Relaxed structures from a DFT study of a free-standing (110) film of 13 cation layers cut from anatase (I41/amd) TiO2; bare

They can include metastable forms, forms that only their symmetry keeps from distorting, and reference structures, such as a clean host or a free molecule. Many lattices were held, and may come from another functional. Learned potentials proposed many of the starting structures, and made any amorphous part.

A film (26 O and 13 Ti atoms), relaxed in r2SCAN+rVV10:
39
Lattice="5.3382 0 0 2.6691 4.7649 0 0 0 30.5" pbc="T T F"
O 2.921 1.783 7.002
O 5.362 3.03 7.281
Ti 2.588 0.05 7.59
Ti 3.956 2.422 8.369
O 3.679 4.477 8.39
O 3.758 0.437 8.877
O 5.341 2.004 9.874
O 2.641 2.839 9.853
Ti 5.291 0.034 10.026
O 1.393 0.386 11.169
Ti 6.667 2.384 11.173
O 6.739 4.35 11.371
O 2.652 1.95 12.568
O 5.308 2.761 12.567
Ti 5.314 4.75 12.622
Ti 3.977 2.371 13.897
O 3.932 4.362 13.865
O 3.929 0.388 13.976
O 5.314 1.98 15.25
O 2.645 2.792 15.25
Ti 7.983 4.758 15.25
O 1.361 0.388 16.524
Ti 6.651 2.372 16.604
O 6.696 4.362 16.636
O 2.637 1.951 17.932
O 5.32 2.762 17.933
Ti 5.314 4.75 17.879
O 3.89 4.35 19.129
O 3.896 0.386 19.332
Ti 3.96 2.385 19.327
Ti 5.336 0.035 20.474
O 5.287 2.005 20.625
O 2.649 2.839 20.647
O 1.531 0.438 21.624
Ti 6.672 2.423 22.131
O 6.948 4.478 22.109
Ti 2.701 0.051 22.91
O 5.266 3.03 23.219
O 2.368 1.784 23.498
